Relaxed structures from a DFT study of an ordered alloy with Sb on 1 of 4 As sites in GaAs (F-43m); neutral Ga4As3Sb cell of symmetry P-43m, in shear on (111) along [11-2]

They can include metastable forms, forms that only their symmetry keeps from distorting, and reference structures, such as a clean host or a free molecule. Many lattices were held, and may come from another functional.

The crystal with its guest (Ga4As3Sb), relaxed in r2SCAN with the lattice free:
{"group": "P-43m", "cell": {"a": 5.791}, "sites": [["As", "3c", 0, 0.5, 0.5], ["Ga", "4e", 0.2583, 0.2583, 0.7417], ["Sb", "1a", 0, 0, 0]]}

The crystal with its guest (Ga4As3Sb), relaxed in r2SCAN with its shear strain held at 1.4% and its other strains free:
{"group": "Cm", "cell": {"a": 8.239, "b": 8.202, "c": 5.746, "beta": 90.16}, "sites": [["As", "2a", 0.2499, 0, 0.7501], ["As", "4b", 0.4999, 0.25, 0.2503], ["Ga", "2a", 0.0084, 0, 0.0079], ["Ga", "2a", 0.4918, 0, 0.008], ["Ga", "4b", 0.2501, 0.2418, 0.4914], ["Sb", "2a", 0.2498, 0.5, 0.7505]]}

The crystal with its guest (Ga4As3Sb), relaxed in r2SCAN with its shear strain held at 3.5% and its other strains free:
{"group": "Cm", "cell": {"a": 8.314, "b": 8.223, "c": 5.678, "beta": 90.36}, "sites": [["As", "2a", 0.2498, 0, 0.7504], ["As", "4b", 0.4998, 0.2501, 0.2507], ["Ga", "2a", 0.0086, 0, 0.0072], ["Ga", "2a", 0.4919, 0, 0.0078], ["Ga", "4b", 0.2503, 0.2419, 0.4909], ["Sb", "2a", 0.2495, 0.5, 0.7513]]}

The crystal with its guest (Ga4As3Sb), relaxed in r2SCAN with its shear strain held at 7% and its other strains free:
{"group": "Cm", "cell": {"a": 8.44, "b": 8.26, "c": 5.562, "beta": 90.6}, "sites": [["As", "2a", 0.2496, 0, 0.7506], ["As", "4b", 0.4997, 0.2501, 0.2514], ["Ga", "2a", 0.0089, 0, 0.0065], ["Ga", "2a", 0.4918, 0, 0.0073], ["Ga", "4b", 0.2505, 0.242, 0.4901], ["Sb", "2a", 0.2492, 0.5, 0.7526]]}

The crystal with its guest (Ga4As3Sb), relaxed in r2SCAN with its shear strain held at 10.5% and its other strains free:
{"group": "Cm", "cell": {"a": 8.57, "b": 8.3, "c": 5.448, "beta": 90.74}, "sites": [["As", "2a", 0.2495, 0, 0.7505], ["As", "4b", 0.4997, 0.2502, 0.2521], ["Ga", "2a", 0.0093, 0, 0.0057], ["Ga", "2a", 0.4914, 0, 0.0066], ["Ga", "4b", 0.2507, 0.2424, 0.4892], ["Sb", "2a", 0.249, 0.5, 0.7544]]}

The crystal with its guest (Ga4As3Sb), relaxed in r2SCAN with its shear strain held at 14% and its other strains free:
{"group": "Cm", "cell": {"a": 8.703, "b": 8.339, "c": 5.334, "beta": 90.76}, "sites": [["As", "2a", 0.2494, 0, 0.7498], ["As", "4b", 0.4999, 0.2502, 0.253], ["Ga", "2a", 0.0097, 0, 0.0047], ["Ga", "2a", 0.4905, 0, 0.0057], ["Ga", "4b", 0.2509, 0.2432, 0.4882], ["Sb", "2a", 0.2489, 0.5, 0.7574]]}

The crystal with its guest (Ga4As3Sb), relaxed in r2SCAN with its shear strain held at 17.5% and its other strains free:
{"group": "Cm", "cell": {"a": 8.835, "b": 8.379, "c": 5.219, "beta": 90.72}, "sites": [["As", "2a", 0.2495, 0, 0.7499], ["As", "4b", 0.4998, 0.2501, 0.2541], ["Ga", "2a", 0.0099, 0, 0.004], ["Ga", "2a", 0.4905, 0, 0.0044], ["Ga", "4b", 0.2507, 0.2435, 0.487], ["Sb", "2a", 0.2491, 0.5, 0.7594]]}

The crystal with its guest (Ga4As3Sb), relaxed in r2SCAN with its shear strain held at 21% and its other strains free:
{"group": "Cm", "cell": {"a": 8.966, "b": 8.421, "c": 5.105, "beta": 90.62}, "sites": [["As", "2a", 0.2496, 0, 0.7512], ["As", "4b", 0.4997, 0.25, 0.2553], ["Ga", "2a", 0.0097, 0, 0.0034], ["Ga", "2a", 0.4911, 0, 0.0035], ["Ga", "4b", 0.2503, 0.2431, 0.4856], ["Sb", "2a", 0.2495, 0.5, 0.7602]]}

The crystal with its guest (Ga4As3Sb), relaxed in r2SCAN with its shear strain held at 24.5% and its other strains free:
{"group": "Cm", "cell": {"a": 9.097, "b": 8.454, "c": 4.991, "beta": 90.49}, "sites": [["As", "2a", 0.2498, 0, 0.7528], ["As", "4b", 0.4998, 0.2501, 0.2572], ["Ga", "2a", 0.0092, 0, 0.0018], ["Ga", "2a", 0.4912, 0, 0.0024], ["Ga", "4b", 0.2503, 0.2427, 0.4836], ["Sb", "2a", 0.2495, 0.5, 0.7613]]}

The crystal with its guest (Ga4As3Sb), relaxed in r2SCAN with its shear strain held at 31.5% and its other strains free:
{"group": "Cm", "cell": {"a": 9.35, "b": 8.518, "c": 4.76, "beta": 90.1}, "sites": [["As", "2a", 0.2499, 0, 0.7529], ["As", "4b", 0.5, 0.25, 0.2615], ["Ga", "2a", 0.0104, 0, 0.9994], ["Ga", "2a", 0.4897, 0, 0.9989], ["Ga", "4b", 0.2501, 0.2436, 0.4787], ["Sb", "2a", 0.2499, 0.5, 0.7684]]}

The crystal with its guest (Ga4As3Sb), relaxed in r2SCAN with its shear strain held at 35% and its other strains free:
{"group": "Cm", "cell": {"a": 9.474, "b": 8.548, "c": 4.644, "beta": 90.12}, "sites": [["As", "2a", 0.2499, 0.5, 0.751], ["As", "4b", 0.5, 0.25, 0.2638], ["Ga", "2a", 0.0117, 0.5, 0.9973], ["Ga", "2a", 0.4883, 0.5, 0.9976], ["Ga", "4b", 0.2501, 0.2552, 0.4757], ["Sb", "2a", 0.2498, 0, 0.7751]]}

The crystal with its guest (Ga4As3Sb), relaxed in r2SCAN with its shear strain held at 38.5% and its other strains free:
{"group": "Cm", "cell": {"a": 9.607, "b": 8.56, "c": 4.536, "beta": 90.4}, "sites": [["As", "2a", 0.2497, 0.5, 0.7507], ["As", "4b", 0.4999, 0.25, 0.2667], ["Ga", "2a", 0.0127, 0.5, 0.9949], ["Ga", "2a", 0.4877, 0.5, 0.9946], ["Ga", "4b", 0.2503, 0.2544, 0.4723], ["Sb", "2a", 0.2495, 0, 0.7818]]}

The crystal with its guest (Ga4As3Sb), relaxed in r2SCAN with its shear strain held at 42% and its other strains free:
{"group": "Cm", "cell": {"a": 9.748, "b": 8.548, "c": 4.433, "beta": 90.74}, "sites": [["As", "2a", 0.2497, 0.5, 0.7507], ["As", "4b", 0.4995, 0.2499, 0.2709], ["Ga", "2a", 0.0146, 0.5, 0.991], ["Ga", "2a", 0.4865, 0.5, 0.9916], ["Ga", "4b", 0.2505, 0.2535, 0.4673], ["Sb", "2a", 0.2491, 0, 0.7902]]}

The crystal with its guest (Ga4As3Sb), relaxed in r2SCAN with its shear strain held at 28% and its other strains free:
{"group": "Cm", "cell": {"a": 9.227, "b": 8.485, "c": 4.877, "beta": 90.31}, "sites": [["As", "2a", 0.2499, 0, 0.7534], ["As", "4b", 0.4999, 0.2501, 0.2591], ["Ga", "2a", 0.0094, 0, 0.0007], ["Ga", "2a", 0.4909, 0, 0.0009], ["Ga", "4b", 0.2502, 0.2429, 0.4815], ["Sb", "2a", 0.2496, 0.5, 0.7638]]}

The crystal with its guest (Ga4As3Sb), relaxed in PBEsol with the lattice free:
{"group": "P-43m", "cell": {"a": 5.778}, "sites": [["As", "3c", 0, 0.5, 0.5], ["Ga", "4e", 0.2583, 0.2583, 0.7417], ["Sb", "1a", 0, 0, 0]]}

The crystal with its guest (Ga4As3Sb), relaxed in PBEsol with its shear strain held at 1.4% and its other strains free:
{"group": "Cm", "cell": {"a": 8.221, "b": 8.186, "c": 5.733, "beta": 90.16}, "sites": [["As", "2a", 0.2499, 0, 0.7501], ["As", "4b", 0.4999, 0.25, 0.2503], ["Ga", "2a", 0.0085, 0, 0.008], ["Ga", "2a", 0.4917, 0, 0.0081], ["Ga", "4b", 0.2502, 0.2418, 0.4913], ["Sb", "2a", 0.2498, 0.5, 0.7505]]}

The crystal with its guest (Ga4As3Sb), relaxed in PBEsol with its shear strain held at 3.5% and its other strains free:
{"group": "Cm", "cell": {"a": 8.298, "b": 8.206, "c": 5.665, "beta": 90.34}, "sites": [["As", "2a", 0.2498, 0, 0.7503], ["As", "4b", 0.4998, 0.2501, 0.2508], ["Ga", "2a", 0.0087, 0, 0.0075], ["Ga", "2a", 0.4917, 0, 0.0078], ["Ga", "4b", 0.2503, 0.2419, 0.4907], ["Sb", "2a", 0.2495, 0.5, 0.7516]]}

The crystal with its guest (Ga4As3Sb), relaxed in PBEsol with its shear strain held at 7% and its other strains free:
{"group": "Cm", "cell": {"a": 8.424, "b": 8.245, "c": 5.551, "beta": 90.59}, "sites": [["As", "2a", 0.2496, 0, 0.7503], ["As", "4b", 0.4997, 0.2501, 0.2515], ["Ga", "2a", 0.0091, 0, 0.0065], ["Ga", "2a", 0.4915, 0, 0.0073], ["Ga", "4b", 0.2506, 0.2423, 0.4899], ["Sb", "2a", 0.249, 0.5, 0.7532]]}

The crystal with its guest (Ga4As3Sb), relaxed in PBEsol with its shear strain held at 10.5% and its other strains free:
{"group": "Cm", "cell": {"a": 8.552, "b": 8.286, "c": 5.435, "beta": 90.7}, "sites": [["As", "2a", 0.2495, 0, 0.7504], ["As", "4b", 0.4997, 0.2501, 0.2523], ["Ga", "2a", 0.0095, 0, 0.0057], ["Ga", "2a", 0.4912, 0, 0.0065], ["Ga", "4b", 0.2507, 0.2426, 0.4888], ["Sb", "2a", 0.249, 0.5, 0.755]]}

The crystal with its guest (Ga4As3Sb), relaxed in PBEsol with its shear strain held at 14% and its other strains free:
{"group": "Cm", "cell": {"a": 8.681, "b": 8.326, "c": 5.32, "beta": 90.74}, "sites": [["As", "2a", 0.2495, 0, 0.7503], ["As", "4b", 0.4997, 0.2501, 0.2533], ["Ga", "2a", 0.0099, 0, 0.0049], ["Ga", "2a", 0.4909, 0, 0.0055], ["Ga", "4b", 0.2507, 0.243, 0.4877], ["Sb", "2a", 0.2491, 0.5, 0.7572]]}

The crystal with its guest (Ga4As3Sb), relaxed in PBEsol with its shear strain held at 17.5% and its other strains free:
{"group": "Cm", "cell": {"a": 8.81, "b": 8.366, "c": 5.204, "beta": 90.7}, "sites": [["As", "2a", 0.2494, 0, 0.7503], ["As", "4b", 0.4998, 0.2501, 0.2545], ["Ga", "2a", 0.01, 0, 0.004], ["Ga", "2a", 0.4905, 0, 0.0047], ["Ga", "4b", 0.2507, 0.2433, 0.4862], ["Sb", "2a", 0.2491, 0.5, 0.7595]]}

The crystal with its guest (Ga4As3Sb), relaxed in PBEsol with its shear strain held at 21% and its other strains free:
{"group": "Cm", "cell": {"a": 8.938, "b": 8.403, "c": 5.087, "beta": 90.61}, "sites": [["As", "2a", 0.2495, 0, 0.7504], ["As", "4b", 0.4998, 0.2501, 0.2561], ["Ga", "2a", 0.0103, 0, 0.0029], ["Ga", "2a", 0.49, 0, 0.0036], ["Ga", "4b", 0.2507, 0.2436, 0.4844], ["Sb", "2a", 0.2491, 0.5, 0.7621]]}

The crystal with its guest (Ga4As3Sb), relaxed in PBEsol with its shear strain held at 28% and its other strains free:
{"group": "Cm", "cell": {"a": 9.184, "b": 8.47, "c": 4.85, "beta": 90.3}, "sites": [["As", "2a", 0.2498, 0, 0.749], ["As", "4b", 0.4998, 0.2501, 0.2601], ["Ga", "2a", 0.0122, 0, 0.0001], ["Ga", "2a", 0.4883, 0, 0.0005], ["Ga", "4b", 0.2502, 0.2451, 0.4796], ["Sb", "2a", 0.2496, 0.5, 0.7711]]}

The crystal with its guest (Ga4As3Sb), relaxed in PBEsol with its shear strain held at 31.5% and its other strains free:
{"group": "Cm", "cell": {"a": 9.307, "b": 8.49, "c": 4.733, "beta": 90.11}, "sites": [["As", "2a", 0.2499, 0, 0.7469], ["As", "4b", 0.4999, 0.25, 0.263], ["Ga", "2a", 0.0134, 0, 0.9982], ["Ga", "2a", 0.4867, 0, 0.9983], ["Ga", "4b", 0.2501, 0.2465, 0.4759], ["Sb", "2a", 0.2499, 0.5, 0.7788]]}

The crystal with its guest (Ga4As3Sb), relaxed in PBEsol with its shear strain held at 24.5% and its other strains free:
{"group": "Cm", "cell": {"a": 9.062, "b": 8.436, "c": 4.969, "beta": 90.48}, "sites": [["As", "2a", 0.2497, 0, 0.7499], ["As", "4b", 0.4998, 0.2502, 0.2579], ["Ga", "2a", 0.0111, 0, 0.0011], ["Ga", "2a", 0.4894, 0, 0.0025], ["Ga", "4b", 0.2504, 0.2443, 0.4823], ["Sb", "2a", 0.2494, 0.5, 0.7661]]}

The crystal with its guest (Ga4As3Sb), relaxed in RPBE with the lattice free:
{"group": "P-43m", "cell": {"a": 5.93}, "sites": [["As", "3c", 0, 0.5, 0.5], ["Ga", "4e", 0.258, 0.258, 0.742], ["Sb", "1a", 0, 0, 0]]}

The crystal with its guest (Ga4As3Sb), relaxed in RPBE with its shear strain held at 1.4% and its other strains free:
{"group": "Cm", "cell": {"a": 8.437, "b": 8.401, "c": 5.884, "beta": 90.16}, "sites": [["As", "2a", 0.2499, 0, 0.7501], ["As", "4b", 0.4999, 0.25, 0.2503], ["Ga", "2a", 0.0081, 0, 0.0077], ["Ga", "2a", 0.4921, 0, 0.0077], ["Ga", "4b", 0.2501, 0.242, 0.4918], ["Sb", "2a", 0.2498, 0.5, 0.7504]]}

The crystal with its guest (Ga4As3Sb), relaxed in RPBE with its shear strain held at 3.5% and its other strains free:
{"group": "Cm", "cell": {"a": 8.517, "b": 8.42, "c": 5.816, "beta": 90.36}, "sites": [["As", "2a", 0.2498, 0, 0.7503], ["As", "4b", 0.4999, 0.2501, 0.2507], ["Ga", "2a", 0.0084, 0, 0.0071], ["Ga", "2a", 0.492, 0, 0.0074], ["Ga", "4b", 0.2503, 0.2421, 0.4913], ["Sb", "2a", 0.2495, 0.5, 0.7513]]}

The crystal with its guest (Ga4As3Sb), relaxed in RPBE with its shear strain held at 7% and its other strains free:
{"group": "Cm", "cell": {"a": 8.648, "b": 8.456, "c": 5.701, "beta": 90.63}, "sites": [["As", "2a", 0.2496, 0, 0.7504], ["As", "4b", 0.4998, 0.2502, 0.2513], ["Ga", "2a", 0.0087, 0, 0.0062], ["Ga", "2a", 0.4918, 0, 0.0071], ["Ga", "4b", 0.2506, 0.2424, 0.4904], ["Sb", "2a", 0.2491, 0.5, 0.7528]]}

The crystal with its guest (Ga4As3Sb), relaxed in RPBE with its shear strain held at 10.5% and its other strains free:
{"group": "Cm", "cell": {"a": 8.783, "b": 8.494, "c": 5.584, "beta": 90.76}, "sites": [["As", "2a", 0.2496, 0, 0.7507], ["As", "4b", 0.4998, 0.2502, 0.2521], ["Ga", "2a", 0.0089, 0, 0.0053], ["Ga", "2a", 0.4917, 0, 0.0066], ["Ga", "4b", 0.2507, 0.2425, 0.4895], ["Sb", "2a", 0.249, 0.5, 0.7543]]}

The crystal with its guest (Ga4As3Sb), relaxed in RPBE with its shear strain held at 14% and its other strains free:
{"group": "Cm", "cell": {"a": 8.919, "b": 8.533, "c": 5.468, "beta": 90.8}, "sites": [["As", "2a", 0.2495, 0, 0.7509], ["As", "4b", 0.4997, 0.2501, 0.2529], ["Ga", "2a", 0.009, 0, 0.0046], ["Ga", "2a", 0.4916, 0, 0.0056], ["Ga", "4b", 0.2506, 0.2427, 0.4885], ["Sb", "2a", 0.249, 0.5, 0.7559]]}

The crystal with its guest (Ga4As3Sb), relaxed in RPBE with its shear strain held at 17.5% and its other strains free:
{"group": "Cm", "cell": {"a": 9.057, "b": 8.571, "c": 5.353, "beta": 90.76}, "sites": [["As", "2a", 0.2496, 0, 0.7509], ["As", "4b", 0.4998, 0.2501, 0.2539], ["Ga", "2a", 0.0092, 0, 0.0041], ["Ga", "2a", 0.4914, 0, 0.0044], ["Ga", "4b", 0.2505, 0.2432, 0.4872], ["Sb", "2a", 0.2492, 0.5, 0.7582]]}

The crystal with its guest (Ga4As3Sb), relaxed in RPBE with its shear strain held at 21% and its other strains free:
{"group": "Cm", "cell": {"a": 9.194, "b": 8.609, "c": 5.238, "beta": 90.67}, "sites": [["As", "2a", 0.2496, 0, 0.7507], ["As", "4b", 0.4998, 0.25, 0.2551], ["Ga", "2a", 0.0097, 0, 0.0033], ["Ga", "2a", 0.4909, 0, 0.0033], ["Ga", "4b", 0.2504, 0.2435, 0.4858], ["Sb", "2a", 0.2494, 0.5, 0.7608]]}

The crystal with its guest (Ga4As3Sb), relaxed in RPBE with its shear strain held at 24.5% and its other strains free:
{"group": "Cm", "cell": {"a": 9.33, "b": 8.645, "c": 5.122, "beta": 90.53}, "sites": [["As", "2a", 0.2498, 0, 0.7507], ["As", "4b", 0.4998, 0.2501, 0.2566], ["Ga", "2a", 0.01, 0, 0.0021], ["Ga", "2a", 0.4905, 0, 0.0024], ["Ga", "4b", 0.2503, 0.2439, 0.4841], ["Sb", "2a", 0.2495, 0.5, 0.7635]]}

The crystal with its guest (Ga4As3Sb), relaxed in RPBE with its shear strain held at 31.5% and its other strains free:
{"group": "Cm", "cell": {"a": 9.594, "b": 8.703, "c": 4.888, "beta": 90.12}, "sites": [["As", "2a", 0.2498, 0, 0.7502], ["As", "4b", 0, 0.25, 0.2606], ["Ga", "2a", 0.0112, 0, 0.9993], ["Ga", "2a", 0.4887, 0, 0.9993], ["Ga", "4b", 0.2503, 0.2449, 0.4791], ["Sb", "2a", 0.2497, 0.5, 0.7718]]}

The crystal with its guest (Ga4As3Sb), relaxed in RPBE with its shear strain held at 35% and its other strains free:
{"group": "Cm", "cell": {"a": 9.718, "b": 8.725, "c": 4.767, "beta": 90.13}, "sites": [["As", "2a", 0.25, 0.5, 0.7489], ["As", "4b", 0.4999, 0.2499, 0.2636], ["Ga", "2a", 0.0127, 0.5, 0.997], ["Ga", "2a", 0.4877, 0.5, 0.9975], ["Ga", "4b", 0.2499, 0.2541, 0.4755], ["Sb", "2a", 0.25, 0, 0.7785]]}

The crystal with its guest (Ga4As3Sb), relaxed in RPBE with its shear strain held at 28% and its other strains free:
{"group": "Cm", "cell": {"a": 9.464, "b": 8.675, "c": 5.006, "beta": 90.36}, "sites": [["As", "2a", 0.2498, 0, 0.7506], ["As", "4b", 0.4999, 0.2501, 0.2584], ["Ga", "2a", 0.0104, 0, 0.0006], ["Ga", "2a", 0.4898, 0, 0.0014], ["Ga", "4b", 0.2502, 0.2443, 0.4818], ["Sb", "2a", 0.2497, 0.5, 0.7669]]}
